Relaxed surfaces of Co2Zn (P21/m)

Miller indices refer to the conventional cell with roughly a = 4.3 Å, b = 2.6 Å, c = 6.2 Å, beta = 87.7°. A slab's termination, or an adsorbate's site, needn't be the most stable one. Unless it was free, the lattice is the bulk crystal's, which may come from another functional.

A (11-1) slab (20 Co and 10 Zn atoms, net moment 35.1 μB), relaxed in r2SCAN:
30
Lattice="5.0441 0 0 -1.0911 6.6647 0 0 0 22.3734" pbc="T T F"
Zn 0.013 2.224 6.818
Zn 3.779 4.512 6.756
Co 2.489 2.264 7.119
Co 3.699 0.106 7.166
Co 1.26 4.495 7.168
Co 0.135 6.656 7.211
Co 2.435 0.812 9.095
Zn 3.834 2.945 9.079
Co 1.266 2.965 9.082
Co 0.085 5.191 9.114
Zn 2.619 5.224 9.107
Co -0.007 0.724 9.171
Co -0.033 3.762 11.144
Co 3.743 1.503 11.213
Co 1.132 1.589 11.161
Zn 2.505 3.717 11.197
Zn 1.278 6.04 11.177
Co 3.817 5.995 11.229
Co -0.162 2.368 13.202
Zn 1.041 0.147 13.295
Co 3.609 0.127 13.292
Co 2.44 2.281 13.279
Zn 1.165 4.533 13.267
Co 3.699 4.566 13.26
Co 1.176 2.986 15.207
Co 3.649 3.101 15.163
Co 2.523 5.262 15.206
Co 2.385 0.828 15.255
Zn 4.861 0.868 15.556
Zn 0.004 5.245 15.618

A (11-1) slab with O added as an adsorbate (40 Co, 1 O and 20 Zn atoms, net moment 70 μB), relaxed in r2SCAN with the first 36 atoms held:
61
Lattice="3.953 6.6647 0 -6.1352 6.6647 0 0 0 22.3734" pbc="T T F"
Zn -1.265 4.512 5.506
Zn -2.356 11.177 5.506
Zn 0.013 2.224 5.568
Zn -1.078 8.889 5.568
Co -3.784 4.495 5.918
Co 1.26 4.495 5.918
Co -2.436 6.771 5.916
Co 2.608 6.771 5.916
Co -3.646 8.929 5.869
Co 1.398 8.929 5.869
Co -4.909 6.656 5.961
Co 0.135 6.656 5.961
Zn -1.21 2.945 7.829
Co 1.266 2.965 7.832
Co -3.701 7.476 7.845
Co 1.344 7.476 7.845
Zn -2.301 9.61 7.829
Co 0.175 9.63 7.832
Co -0.007 0.724 7.921
Zn -2.425 5.224 7.857
Co 0.085 5.191 7.864
Zn 2.619 5.224 7.857
Co -1.099 7.389 7.921
Co -1.006 11.856 7.864
Zn -2.539 3.717 9.947
Co -0.033 3.762 9.894
Zn -3.766 6.04 9.927
Zn 1.278 6.04 9.927
Co -5.004 8.254 9.911
Co 0.04 8.254 9.911
Zn -3.63 10.382 9.947
Co -1.125 10.426 9.894
Co -1.301 1.503 9.963
Co -1.227 5.995 9.979
Co -2.392 8.168 9.963
Co -2.318 12.66 9.979
Co -0.18 2.371 11.968
Zn -3.876 4.508 12.035
Co -1.346 4.549 12.022
Zn 1.168 4.524 12
Zn -5.1 6.804 12.016
Co -2.529 6.794 12.018
Co 2.509 6.802 12.033
Co -3.689 8.928 12
Co 1.356 8.939 12.017
Co -1.274 9.038 11.959
Co -2.435 11.226 12.008
Zn -0.047 6.821 12.054
Co 1.107 3.017 13.931
Co 2.482 5.299 13.936
Co -2.558 5.352 13.942
Co -2.574 9.806 13.907
Co -1.452 3.161 14.012
Co -3.81 7.553 13.962
Co -0.088 9.697 14.021
Co 1.282 7.481 14.057
Zn -0.187 0.872 14.252
Zn -0.032 5.262 14.325
Zn -1.355 7.555 14.26
Zn -1.136 11.956 14.343
O 1.252 9.02 15.115

A (11-1) slab with O added as an adsorbate (40 Co, 1 O and 20 Zn atoms, net moment 70.2 μB), relaxed in r2SCAN with the first 36 atoms held:
61
Lattice="3.953 6.6647 0 -6.1352 6.6647 0 0 0 22.3734" pbc="T T F"
Zn -1.265 4.512 5.506
Zn -2.356 11.177 5.506
Zn 0.013 2.224 5.568
Zn -1.078 8.889 5.568
Co -3.784 4.495 5.918
Co 1.26 4.495 5.918
Co -2.436 6.771 5.916
Co 2.608 6.771 5.916
Co -3.646 8.929 5.869
Co 1.398 8.929 5.869
Co -4.909 6.656 5.961
Co 0.135 6.656 5.961
Zn -1.21 2.945 7.829
Co 1.266 2.965 7.832
Co -3.701 7.476 7.845
Co 1.344 7.476 7.845
Zn -2.301 9.61 7.829
Co 0.175 9.63 7.832
Co -0.007 0.724 7.921
Zn -2.425 5.224 7.857
Co 0.085 5.191 7.864
Zn 2.619 5.224 7.857
Co -1.099 7.389 7.921
Co -1.006 11.856 7.864
Zn -2.539 3.717 9.947
Co -0.033 3.762 9.894
Zn -3.766 6.04 9.927
Zn 1.278 6.04 9.927
Co -5.004 8.254 9.911
Co 0.04 8.254 9.911
Zn -3.63 10.382 9.947
Co -1.125 10.426 9.894
Co -1.301 1.503 9.963
Co -1.227 5.995 9.979
Co -2.392 8.168 9.963
Co -2.318 12.66 9.979
Co -0.181 2.355 11.978
Co -1.36 4.534 12.015
Zn 1.16 4.513 12.001
Zn -5.095 6.805 12.013
Zn -0.07 6.796 12.002
Co 2.515 6.808 12.008
Co -3.682 8.928 11.99
Co 1.36 8.938 12.012
Co -1.246 9.015 11.985
Co -2.451 11.232 12.011
Zn -3.88 4.506 12.061
Co -2.533 6.76 12.065
Co 2.451 5.341 13.937
Co 1.208 7.536 13.926
Co -2.564 9.84 13.913
Co 1.083 3.044 13.953
Co -1.426 3.18 14.011
Co -3.843 7.595 13.96
Co -2.648 5.422 14.083
Co -0.06 9.706 14.105
Zn -0.266 0.94 14.281
Zn -0.037 5.328 14.28
Zn -1.352 7.592 14.277
Zn -1.23 12.038 14.322
O -2.735 3.88 15.143
